Relaxed structures from a DFT study of WCl6 adsorbed on bare NiSi(010), in the setting Pnma, whose b is the shortest axis

They can include metastable forms and reference structures, such as a clean host or a free molecule. Learned potentials proposed many of the starting structures, and made any amorphous part.

A slab (Cl6Ni40Si40W), relaxed in r2SCAN+rVV10 with the first 32 atoms held:
87
Lattice="10.1792 0 0 0 11.0949 0 0 0 28" pbc="T T F"
Si 4.181 0.468 5
Si 9.271 0.468 5
Si 1.636 2.305 5
Si 6.726 2.305 5
Ni 5.048 3.819 5
Ni 10.138 3.819 5
Ni 2.503 4.502 5
Ni 7.593 4.502 5
Si 4.181 6.016 5
Si 9.271 6.016 5
Si 1.636 7.853 5
Si 6.726 7.853 5
Ni 5.048 9.367 5
Ni 10.138 9.367 5
Ni 2.503 10.049 5
Ni 7.593 10.049 5
Ni 2.586 1.046 6.674
Ni 7.676 1.046 6.674
Ni 0.041 1.728 6.674
Ni 5.131 1.728 6.674
Si 3.453 3.242 6.674
Si 8.543 3.242 6.674
Si 0.908 5.079 6.674
Si 5.998 5.079 6.674
Ni 2.586 6.593 6.674
Ni 7.676 6.593 6.674
Ni 0.041 7.276 6.674
Ni 5.131 7.276 6.674
Si 3.453 8.79 6.674
Si 8.543 8.79 6.674
Si 0.908 10.627 6.674
Si 5.998 10.627 6.674
Si 4.176 5.836 8.179
Si 9.268 5.825 8.178
Si 1.623 8.04 8.186
Si 6.722 8.043 8.176
Si 4.18 0.576 8.428
Si 9.251 0.568 8.4
Si 1.632 2.203 8.412
Si 6.715 2.191 8.425
Ni 5.032 3.713 8.372
Ni 10.12 3.712 8.374
Ni 2.467 4.394 8.364
Ni 7.559 4.378 8.386
Ni 5.018 9.48 8.372
Ni 10.088 9.486 8.394
Ni 2.486 10.157 8.376
Ni 7.57 10.157 8.374
Ni 2.576 6.615 9.594
Ni 7.667 6.613 9.57
Ni 0.013 7.258 9.585
Ni 5.125 7.259 9.589
Si 0.867 5.177 9.904
Si 5.963 5.168 9.895
Si 3.419 8.703 9.901
Si 8.464 8.713 9.956
Ni 2.552 1.1 10.24
Ni 0.008 1.679 10.181
Si 3.532 3.312 10.176
Si 8.579 3.308 10.21
Si 6.116 10.508 10.219
Si 0.951 10.558 10.198
Ni 7.651 1.111 10.261
Ni 5.115 1.656 10.261
Ni 2.484 4.957 11.477
Ni 7.55 4.956 11.483
Si 6.788 7.371 11.546
Ni 5.012 8.897 11.494
Ni 10.112 8.896 11.476
Si 9.22 0.002 11.61
Si 1.586 2.798 11.557
Ni 4.984 4.233 11.61
Ni 10.067 4.226 11.616
Si 9.347 6.449 11.57
Si 4.258 6.456 11.577
Si 1.725 7.431 11.574
Ni 2.44 9.659 11.614
Si 4.138 11.086 11.572
Si 6.663 2.73 11.681
Ni 7.535 9.606 11.793
Cl 9.858 0.732 13.626
Cl 6.617 2.17 13.829
Cl 7.076 10.072 13.992
W 8.084 0.634 15.331
Cl 8.915 2.615 16.059
Cl 9.321 10.273 16.505
Cl 6.351 0.624 16.805

A slab (Cl6Ni40Si40W), relaxed in r2SCAN+rVV10 with the first 32 atoms held:
87
Lattice="10.1792 0 0 0 11.0949 0 0 0 28" pbc="T T F"
Si 4.181 0.468 5
Si 9.271 0.468 5
Si 1.636 2.305 5
Si 6.726 2.305 5
Ni 5.048 3.819 5
Ni 10.138 3.819 5
Ni 2.503 4.502 5
Ni 7.593 4.502 5
Si 4.181 6.016 5
Si 9.271 6.016 5
Si 1.636 7.853 5
Si 6.726 7.853 5
Ni 5.048 9.367 5
Ni 10.138 9.367 5
Ni 2.503 10.049 5
Ni 7.593 10.049 5
Ni 2.586 1.046 6.674
Ni 7.676 1.046 6.674
Ni 0.041 1.728 6.674
Ni 5.131 1.728 6.674
Si 3.453 3.242 6.674
Si 8.543 3.242 6.674
Si 0.908 5.079 6.674
Si 5.998 5.079 6.674
Ni 2.586 6.593 6.674
Ni 7.676 6.593 6.674
Ni 0.041 7.276 6.674
Ni 5.131 7.276 6.674
Si 3.453 8.79 6.674
Si 8.543 8.79 6.674
Si 0.908 10.627 6.674
Si 5.998 10.627 6.674
Si 4.161 5.8 8.158
Si 9.246 5.789 8.162
Si 1.632 8.051 8.163
Si 6.725 8.058 8.158
Si 4.161 0.58 8.408
Si 9.265 0.583 8.418
Si 1.645 2.177 8.445
Si 6.727 2.188 8.416
Ni 5.032 3.706 8.362
Ni 10.12 3.692 8.373
Ni 2.455 4.372 8.401
Ni 7.548 4.352 8.449
Ni 5.009 9.494 8.369
Ni 10.101 9.492 8.376
Ni 2.48 10.166 8.381
Ni 7.574 10.174 8.373
Ni 0.023 7.243 9.513
Ni 5.118 7.248 9.506
Ni 2.55 6.6 9.563
Ni 7.645 6.61 9.56
Si 0.799 5.139 9.946
Si 3.422 8.697 9.868
Si 8.505 8.699 9.868
Si 5.896 5.162 9.959
Ni 0.053 1.65 10.215
Ni 5.11 1.682 10.185
Si 3.521 3.331 10.206
Si 0.935 10.588 10.203
Si 6.036 10.586 10.194
Ni 2.591 1.112 10.324
Ni 7.666 1.127 10.263
Si 8.837 3.411 10.333
Si 6.672 2.891 11.408
Ni 5.019 8.883 11.43
Ni 10.105 8.909 11.435
Ni 2.453 4.994 11.478
Ni 7.6 5.002 11.459
Si 4.221 6.538 11.483
Si 9.303 6.612 11.517
Si 1.734 7.488 11.507
Si 6.79 7.415 11.551
Ni 7.526 9.638 11.572
Ni 2.457 9.688 11.563
Si 4.187 0.039 11.723
Si 9.205 0.054 11.7
Si 1.609 2.727 11.726
Ni 4.931 4.305 11.802
Ni 10.175 4.492 11.975
Cl 4.788 0.465 13.664
Cl 9.394 0.607 13.688
W 1.91 3.915 13.815
Cl 4.306 3.731 13.937
Cl 9.753 4.23 14.182
Cl 2.185 6.128 14.45
Cl 1.846 2.073 15.12

A slab (Cl6Ni40Si40W, net moment 1 μB), relaxed in r2SCAN+rVV10 with the first 32 atoms held:
87
Lattice="10.1792 0 0 0 11.0949 0 0 0 28" pbc="T T F"
Si 4.181 0.468 5
Si 9.271 0.468 5
Si 1.636 2.305 5
Si 6.726 2.305 5
Ni 5.048 3.819 5
Ni 10.138 3.819 5
Ni 2.503 4.502 5
Ni 7.593 4.502 5
Si 4.181 6.016 5
Si 9.271 6.016 5
Si 1.636 7.853 5
Si 6.726 7.853 5
Ni 5.048 9.367 5
Ni 10.138 9.367 5
Ni 2.503 10.049 5
Ni 7.593 10.049 5
Ni 2.586 1.046 6.674
Ni 7.676 1.046 6.674
Ni 0.041 1.728 6.674
Ni 5.131 1.728 6.674
Si 3.453 3.242 6.674
Si 8.543 3.242 6.674
Si 0.908 5.079 6.674
Si 5.998 5.079 6.674
Ni 2.586 6.593 6.674
Ni 7.676 6.593 6.674
Ni 0.041 7.276 6.674
Ni 5.131 7.276 6.674
Si 3.453 8.79 6.674
Si 8.543 8.79 6.674
Si 0.908 10.627 6.674
Si 5.998 10.627 6.674
Si 4.171 5.83 8.178
Si 9.275 5.83 8.177
Si 1.628 8.047 8.176
Si 6.714 8.055 8.18
Si 4.19 0.574 8.42
Si 9.289 0.574 8.436
Si 1.613 2.201 8.402
Si 6.712 2.224 8.379
Ni 5.029 3.714 8.38
Ni 10.12 3.717 8.36
Ni 2.456 4.377 8.399
Ni 7.562 4.399 8.372
Ni 5.013 9.498 8.429
Ni 10.087 9.471 8.353
Ni 2.495 10.151 8.362
Ni 7.577 10.161 8.358
Ni 2.557 6.606 9.561
Ni 7.671 6.626 9.562
Ni 0.023 7.254 9.579
Ni 5.106 7.266 9.593
Si 5.969 5.183 9.887
Si 0.826 5.135 9.962
Si 3.368 8.712 9.969
Si 8.483 8.724 9.95
Ni 7.676 1.139 10.126
Ni 2.569 1.077 10.167
Si 3.519 3.272 10.182
Si 8.644 3.356 10.201
Si 0.943 10.519 10.162
Ni 5.132 1.645 10.27
Ni 0.04 1.675 10.318
Si 6.248 10.483 10.287
Ni 2.504 4.927 11.438
Ni 7.557 4.966 11.462
Si 9.333 6.458 11.54
Si 1.731 7.38 11.526
Ni 5.049 8.895 11.488
Ni 10.113 8.854 11.51
Si 4.149 11.019 11.464
Si 9.179 0.043 11.586
Si 6.733 2.724 11.624
Ni 5.015 4.181 11.586
Si 4.28 6.403 11.562
Si 6.798 7.354 11.574
Si 1.64 2.733 11.652
Ni 2.374 9.675 11.737
Ni 10.076 4.213 11.79
Ni 7.61 9.519 11.851
Cl 7.296 1.962 13.593
W 9.843 1.233 13.681
Cl 2.1 2.041 13.688
Cl 1.13 10.304 13.674
Cl 9.751 3.647 13.984
Cl 8.188 10.241 14.003
Cl 9.779 1.025 15.981

A slab (Cl6Ni40Si40W, net moment 0.7 μB), relaxed in rev-vdW-DF2 with the first 32 atoms held:
87
Lattice="10.2708 0 0 0 11.1947 0 0 0 28.252" pbc="T T F"
Si 4.219 0.472 5.045
Si 9.354 0.472 5.045
Si 1.651 2.326 5.045
Si 6.787 2.326 5.045
Ni 5.093 3.853 5.045
Ni 10.229 3.853 5.045
Ni 2.526 4.543 5.045
Ni 7.661 4.543 5.045
Si 4.219 6.07 5.045
Si 9.354 6.07 5.045
Si 1.651 7.924 5.045
Si 6.787 7.924 5.045
Ni 5.093 9.451 5.045
Ni 10.229 9.451 5.045
Ni 2.526 10.139 5.045
Ni 7.661 10.139 5.045
Ni 2.609 1.055 6.734
Ni 7.745 1.055 6.734
Ni 0.041 1.744 6.734
Ni 5.177 1.744 6.734
Si 3.484 3.271 6.734
Si 8.62 3.271 6.734
Si 0.916 5.125 6.734
Si 6.052 5.125 6.734
Ni 2.609 6.652 6.734
Ni 7.745 6.652 6.734
Ni 0.041 7.341 6.734
Ni 5.177 7.341 6.734
Si 3.484 8.869 6.734
Si 8.62 8.869 6.734
Si 0.916 10.723 6.734
Si 6.052 10.723 6.734
Si 4.2 5.903 8.264
Si 9.353 5.914 8.271
Si 1.63 8.095 8.263
Si 6.768 8.1 8.267
Si 6.758 2.249 8.449
Ni 5.072 3.758 8.447
Ni 10.21 3.767 8.428
Ni 7.635 4.446 8.441
Ni 10.177 9.548 8.417
Ni 2.514 10.23 8.428
Ni 7.643 10.237 8.428
Si 4.217 0.57 8.493
Si 9.352 0.573 8.498
Si 1.613 2.225 8.47
Ni 2.48 4.417 8.47
Ni 5.06 9.569 8.483
Ni 2.582 6.665 9.68
Ni 7.743 6.693 9.692
Ni 0.028 7.324 9.729
Ni 5.15 7.326 9.721
Si 6.035 5.221 9.97
Si 3.416 8.804 10.043
Si 8.579 8.82 10.048
Si 0.849 5.168 10.054
Ni 2.59 1.079 10.245
Ni 7.731 1.143 10.207
Si 0.945 10.616 10.231
Si 3.55 3.297 10.255
Si 8.714 3.384 10.274
Si 6.26 10.585 10.336
Ni 0.037 1.7 10.363
Ni 5.174 1.658 10.354
Ni 2.529 4.933 11.553
Ni 7.622 4.992 11.575
Ni 5.083 9.016 11.603
Si 4.185 11.171 11.625
Si 9.261 0.096 11.677
Si 1.65 2.713 11.747
Si 6.789 2.734 11.72
Ni 5.062 4.191 11.673
Si 4.332 6.415 11.701
Si 9.434 6.462 11.685
Si 1.772 7.489 11.651
Si 6.863 7.475 11.7
Ni 10.21 8.966 11.662
Ni 2.408 9.792 11.811
Ni 10.169 4.195 11.883
Ni 7.668 9.669 11.925
Cl 7.379 2.023 13.738
Cl 1.028 10.335 13.694
W 9.874 1.278 13.775
Cl 2.062 1.972 13.806
Cl 9.851 3.678 14.108
Cl 8.213 10.387 14.095
Cl 9.924 0.964 16.075

A slab (Cl6Ni40Si40W, net moment 1.2 μB), relaxed in vdW-DF2 with the first 32 atoms held:
87
Lattice="10.5823 0 0 0 11.5342 0 0 0 29.1088" pbc="T T F"
Si 4.347 0.486 5.198
Si 9.638 0.486 5.198
Si 1.701 2.396 5.198
Si 6.992 2.396 5.198
Ni 5.248 3.97 5.198
Ni 10.54 3.97 5.198
Ni 2.602 4.68 5.198
Ni 7.894 4.68 5.198
Si 4.347 6.254 5.198
Si 9.638 6.254 5.198
Si 1.701 8.164 5.198
Si 6.992 8.164 5.198
Ni 5.248 9.738 5.198
Ni 10.54 9.738 5.198
Ni 2.602 10.447 5.198
Ni 7.894 10.447 5.198
Ni 2.688 1.087 6.938
Ni 7.98 1.087 6.938
Ni 0.043 1.796 6.938
Ni 5.334 1.796 6.938
Si 3.59 3.37 6.938
Si 8.881 3.37 6.938
Si 0.944 5.28 6.938
Si 6.236 5.28 6.938
Ni 2.688 6.854 6.938
Ni 7.98 6.854 6.938
Ni 0.043 7.564 6.938
Ni 5.334 7.564 6.938
Si 3.59 9.138 6.938
Si 8.881 9.138 6.938
Si 0.944 11.048 6.938
Si 6.236 11.048 6.938
Si 4.314 0.461 8.621
Si 9.582 0.486 8.64
Si 1.68 2.41 8.631
Ni 5.263 3.963 8.636
Ni 10.543 3.989 8.64
Si 4.336 6.188 8.612
Si 1.606 8.219 8.601
Si 6.971 8.215 8.623
Si 7.002 2.407 8.66
Ni 2.594 4.608 8.697
Ni 7.91 4.649 8.682
Si 9.633 6.241 8.668
Ni 5.276 9.787 8.703
Ni 10.512 9.791 8.689
Ni 2.595 10.425 8.668
Ni 7.903 10.433 8.666
Ni 2.612 6.831 10.151
Ni 0.032 1.752 10.342
Si 6.246 5.365 10.297
Ni 7.976 6.931 10.3
Si 3.607 9.009 10.29
Ni 2.664 1.132 10.381
Ni 5.344 1.74 10.35
Si 3.672 3.321 10.42
Si 8.99 3.409 10.42
Si 0.844 5.276 10.441
Ni 5.314 7.489 10.351
Ni 7.944 1.242 10.541
Ni 0.024 7.525 10.468
Si 8.979 9.175 10.521
Si 6.444 11.041 10.492
Si 0.923 11.06 10.453
Si 4.369 0.231 11.832
Ni 2.549 4.659 11.84
Ni 7.8 4.725 11.844
Ni 5.26 9.64 11.831
Ni 2.631 10.338 11.806
Ni 5.119 4.322 11.938
Si 9.623 0.451 11.985
Si 1.636 2.533 12.033
Si 1.894 8.142 12.02
Si 7.029 8.176 12.037
Si 6.733 2.661 12.11
Si 9.567 6.21 12.144
Ni 10.425 4.014 12.175
Si 4.002 6.459 12.181
Ni 0.047 9.802 12.217
Ni 7.929 10.33 12.221
Cl 1.83 1.211 14.037
Cl 6.03 2.103 14.072
Cl 9.517 2.817 14.165
W 10.045 0.19 14.408
Cl 0.311 9.498 14.688
Cl 7.808 10.856 14.674
Cl 10.249 0.896 16.653

A slab (Cl6Ni40Si40W), relaxed in rev-vdW-DF2 with the first 32 atoms held:
87
Lattice="10.2708 0 0 0 11.1947 0 0 0 28.252" pbc="T T F"
Si 4.219 0.472 5.045
Si 9.354 0.472 5.045
Si 1.651 2.326 5.045
Si 6.787 2.326 5.045
Ni 5.093 3.853 5.045
Ni 10.229 3.853 5.045
Ni 2.526 4.543 5.045
Ni 7.661 4.543 5.045
Si 4.219 6.07 5.045
Si 9.354 6.07 5.045
Si 1.651 7.924 5.045
Si 6.787 7.924 5.045
Ni 5.093 9.451 5.045
Ni 10.229 9.451 5.045
Ni 2.526 10.139 5.045
Ni 7.661 10.139 5.045
Ni 2.609 1.055 6.734
Ni 7.745 1.055 6.734
Ni 0.041 1.744 6.734
Ni 5.177 1.744 6.734
Si 3.484 3.271 6.734
Si 8.62 3.271 6.734
Si 0.916 5.125 6.734
Si 6.052 5.125 6.734
Ni 2.609 6.652 6.734
Ni 7.745 6.652 6.734
Ni 0.041 7.341 6.734
Ni 5.177 7.341 6.734
Si 3.484 8.869 6.734
Si 8.62 8.869 6.734
Si 0.916 10.723 6.734
Si 6.052 10.723 6.734
Si 4.186 5.869 8.242
Si 9.321 5.861 8.244
Si 1.638 8.105 8.248
Si 6.778 8.112 8.242
Ni 5.077 3.747 8.426
Ni 10.207 3.735 8.435
Ni 5.057 9.577 8.436
Ni 10.192 9.577 8.447
Ni 7.64 10.256 8.445
Si 4.185 0.583 8.476
Si 9.332 0.592 8.494
Si 1.642 2.2 8.516
Si 6.779 2.212 8.492
Ni 2.478 4.413 8.474
Ni 7.617 4.398 8.509
Ni 2.499 10.251 8.453
Ni 0.023 7.302 9.627
Ni 5.165 7.306 9.616
Ni 2.572 6.663 9.687
Ni 7.711 6.669 9.676
Si 3.469 8.784 9.947
Si 0.818 5.172 10.028
Si 5.961 5.191 10.042
Si 8.595 8.778 9.95
Ni 0.044 1.671 10.309
Ni 5.158 1.694 10.263
Si 3.563 3.353 10.28
Si 0.938 10.678 10.283
Si 6.089 10.674 10.272
Ni 2.613 1.112 10.395
Ni 7.731 1.133 10.355
Si 8.879 3.433 10.385
Ni 5.067 8.967 11.548
Si 6.728 2.874 11.561
Ni 2.482 4.99 11.567
Ni 7.662 5.018 11.571
Si 4.27 6.566 11.609
Si 9.411 6.617 11.647
Si 1.779 7.602 11.641
Ni 10.195 8.993 11.553
Ni 2.489 9.802 11.648
Si 6.878 7.51 11.688
Ni 7.597 9.739 11.658
Si 4.227 0.053 11.816
Si 9.281 0.064 11.801
Si 1.631 2.705 11.822
Ni 4.982 4.321 11.902
Ni 10.262 4.46 12.042
Cl 4.861 0.494 13.763
Cl 9.487 0.594 13.81
W 1.94 3.912 13.912
Cl 4.337 3.763 14.059
Cl 9.855 4.168 14.275
Cl 2.153 6.161 14.486
Cl 1.894 2.057 15.222

A slab (Cl6Ni40Si40W), relaxed in vdW-DF2 with the first 32 atoms held:
87
Lattice="10.5823 0 0 0 11.5342 0 0 0 29.1088" pbc="T T F"
Si 4.347 0.486 5.198
Si 9.638 0.486 5.198
Si 1.701 2.396 5.198
Si 6.992 2.396 5.198
Ni 5.248 3.97 5.198
Ni 10.54 3.97 5.198
Ni 2.602 4.68 5.198
Ni 7.894 4.68 5.198
Si 4.347 6.254 5.198
Si 9.638 6.254 5.198
Si 1.701 8.164 5.198
Si 6.992 8.164 5.198
Ni 5.248 9.738 5.198
Ni 10.54 9.738 5.198
Ni 2.602 10.447 5.198
Ni 7.894 10.447 5.198
Ni 2.688 1.087 6.938
Ni 7.98 1.087 6.938
Ni 0.043 1.796 6.938
Ni 5.334 1.796 6.938
Si 3.59 3.37 6.938
Si 8.881 3.37 6.938
Si 0.944 5.28 6.938
Si 6.236 5.28 6.938
Ni 2.688 6.854 6.938
Ni 7.98 6.854 6.938
Ni 0.043 7.564 6.938
Ni 5.334 7.564 6.938
Si 3.59 9.138 6.938
Si 8.881 9.138 6.938
Si 0.944 11.048 6.938
Si 6.236 11.048 6.938
Si 6.985 8.273 8.543
Ni 5.25 3.943 8.637
Si 4.286 6.135 8.552
Si 9.618 6.154 8.588
Si 1.656 8.228 8.595
Si 4.299 0.528 8.672
Si 9.614 0.547 8.705
Si 1.675 2.355 8.71
Si 6.974 2.374 8.687
Ni 10.541 3.942 8.653
Ni 2.586 4.59 8.725
Ni 7.889 4.594 8.712
Ni 5.247 9.828 8.666
Ni 10.546 9.827 8.704
Ni 2.609 10.461 8.672
Ni 7.91 10.482 8.651
Ni 5.325 7.505 10.046
Ni 2.632 6.876 10.248
Ni 7.924 6.87 10.158
Ni 0.009 7.492 10.25
Si 3.618 9.039 10.271
Si 8.858 9.024 10.265
Si 0.86 5.304 10.374
Si 6.174 5.319 10.354
Ni 5.306 1.744 10.472
Si 3.687 3.394 10.492
Si 9.084 3.451 10.546
Si 0.983 11.142 10.458
Si 6.27 11.104 10.454
Ni 2.701 1.206 10.606
Ni 7.97 1.203 10.55
Ni 0.046 1.759 10.554
Ni 5.294 9.496 11.781
Ni 10.492 9.638 11.764
Ni 2.61 10.32 11.834
Ni 7.857 10.262 11.838
Ni 7.863 4.832 11.858
Ni 2.578 4.863 11.863
Si 4.397 6.488 11.934
Si 1.711 8.229 11.927
Si 6.918 2.74 11.959
Si 4.403 0.162 12.124
Si 9.552 0.239 12.127
Si 9.446 6.53 12.101
Si 7.138 8.078 12.138
Si 1.676 2.669 12.162
Ni 5.173 4.266 12.174
Ni 10.519 4.369 12.284
Cl 5.067 0.552 14.11
Cl 9.6 0.703 14.193
W 1.997 3.824 14.287
Cl 4.45 3.825 14.497
Cl 2.105 6.211 14.583
Cl 10.191 4.064 14.7
Cl 2.008 1.945 15.648
